Relaxed structures: R-3m LiPb(01-12) on C2/c Ta2O5(100)

3 cells of LiPb(01-12) on 2 of Ta2O5(100), with [2-1-10] along [010]; the film is strained by +4.3% and −2.7% in the plane and −1.0% along its normal. The learned potential PET-MAD placed the film on the substrate, for up to three pairs of terminations. DFT then relaxed up to 6 Å on each side of the interface, with the rest of the substrate held and the rest of the film rigid, and the same atoms of each slab alone.

The interface (15 Li, 60 O, 15 Pb and 24 Ta atoms), relaxed in r2SCAN+rVV10:
114
Lattice="4.8378 0 0 0 11.0218 0 0 0 43.2" pbc="T T F"
O 4.69 2.388 6.708
O 0.137 5.141 6.71
O 4.69 7.898 6.708
O 0.137 10.652 6.71
Ta 3.755 0.892 7.516
O 2.269 2.119 7.523
Ta 1.074 3.646 7.517
O 2.556 4.876 7.522
Ta 3.755 6.403 7.516
O 2.269 7.63 7.523
Ta 1.074 9.157 7.517
O 2.556 10.387 7.522
O 4.342 0.986 9.31
O 0.492 3.737 9.313
O 4.342 6.497 9.31
O 0.492 9.248 9.313
O 2.699 2.864 10.65
O 2.699 8.375 10.65
O 2.139 0.108 10.65
O 2.139 5.619 10.65
Ta 3.644 1.339 11.044
Ta 1.195 4.095 11.045
Ta 3.644 6.85 11.044
Ta 1.195 9.606 11.045
O 0.348 2.291 11.859
O 4.49 5.046 11.859
O 0.348 7.802 11.859
O 4.49 10.557 11.859
O 2.767 1.221 12.963
O 2.071 3.976 12.963
O 2.767 6.731 12.963
O 2.071 9.487 12.963
Ta 1.231 2.188 13.78
Ta 3.607 4.943 13.78
Ta 1.231 7.699 13.78
Ta 3.607 10.454 13.78
O 0.273 0.659 14.166
O 4.565 3.414 14.166
O 0.273 6.17 14.166
O 4.565 8.925 14.166
O 1.959 2.548 15.511
O 2.879 5.304 15.511
O 1.959 8.059 15.511
O 2.879 10.815 15.511
O 4.565 1.682 16.856
O 0.273 4.437 16.856
O 4.565 7.193 16.856
O 0.273 9.948 16.856
Ta 3.607 0.153 17.241
Ta 1.231 2.908 17.241
Ta 3.607 5.664 17.241
Ta 1.231 8.419 17.241
O 2.071 1.12 18.058
O 2.767 3.876 18.058
O 2.071 6.631 18.058
O 2.767 9.387 18.058
O 4.494 0.065 19.175
O 0.348 2.817 19.183
O 4.486 5.568 19.165
O 0.347 8.326 19.161
Ta 1.205 6.523 19.932
Ta 1.188 1.027 19.999
Ta 3.644 3.774 19.978
Ta 3.637 9.29 19.951
O 2.69 2.252 20.385
O 2.147 5.006 20.382
O 2.686 7.767 20.377
O 2.154 10.525 20.386
O 4.341 4.119 21.748
O 0.44 6.849 21.671
O 4.397 9.634 21.701
O 0.487 1.357 21.772
O 2.573 0.268 23.342
O 2.215 8.579 23.278
O 2.234 3.051 23.368
Ta 1.106 7.016 23.397
Ta 3.72 9.752 23.433
Ta 3.723 4.232 23.52
O 2.647 5.879 23.496
Ta 1.122 1.478 23.552
O 0.189 5.526 24.294
O 4.629 8.18 24.253
O 4.672 2.764 24.378
O 0.121 10.964 24.352
Li 3.754 6.721 25.105
Li 4.836 3.036 26.24
Li 0.074 10.642 26.22
Pb 2.396 1.362 26.713
Pb 2.399 4.776 26.745
Pb 2.362 8.716 26.719
Pb 4.834 4.975 28.822
Pb 4.802 8.609 28.782
Pb 4.827 1.283 28.906
Li 2.39 6.785 29.091
Li 2.405 10.479 29.122
Li 2.415 3.099 29.187
Pb 2.349 1.273 31.505
Li 4.768 3.11 31.505
Pb 2.349 4.947 31.505
Li 4.768 6.784 31.505
Pb 2.349 8.621 31.505
Li 4.768 10.458 31.505
Li 2.349 3.116 33.935
Li 2.349 6.79 33.935
Li 2.349 10.464 33.935
Pb 4.765 1.276 34.011
Pb 4.765 4.95 34.011
Pb 4.765 8.624 34.011
Pb 2.341 1.282 36.421
Li 4.763 3.118 36.401
Pb 2.341 4.955 36.421
Li 4.763 6.792 36.401
Pb 2.341 8.629 36.421
Li 4.763 10.466 36.401

The strained slab of R-3m LiPb(01-12) alone (15 Li and 15 Pb atoms), relaxed in r2SCAN+rVV10:
30
Lattice="4.8378 0 0 0 11.0218 0 0 0 23.04" pbc="T T F"
Li 4.777 3.124 6.522
Li 4.777 6.798 6.522
Li 4.777 10.472 6.522
Pb 2.358 1.288 6.567
Pb 2.358 4.962 6.567
Pb 2.358 8.636 6.567
Pb 4.778 1.287 8.904
Pb 4.778 4.961 8.904
Pb 4.778 8.635 8.904
Li 2.359 3.124 9.071
Li 2.359 6.798 9.071
Li 2.359 10.472 9.071
Pb 2.361 1.29 11.519
Li 4.78 3.127 11.519
Pb 2.361 4.964 11.519
Li 4.78 6.801 11.519
Pb 2.361 8.638 11.519
Li 4.78 10.475 11.519
Li 2.361 3.133 13.949
Li 2.361 6.807 13.949
Li 2.361 10.481 13.949
Pb 4.777 1.294 14.025
Pb 4.777 4.967 14.025
Pb 4.777 8.641 14.025
Pb 2.353 1.299 16.436
Li 4.776 3.135 16.415
Pb 2.353 4.973 16.436
Li 4.776 6.809 16.415
Pb 2.353 8.647 16.436
Li 4.776 10.483 16.415
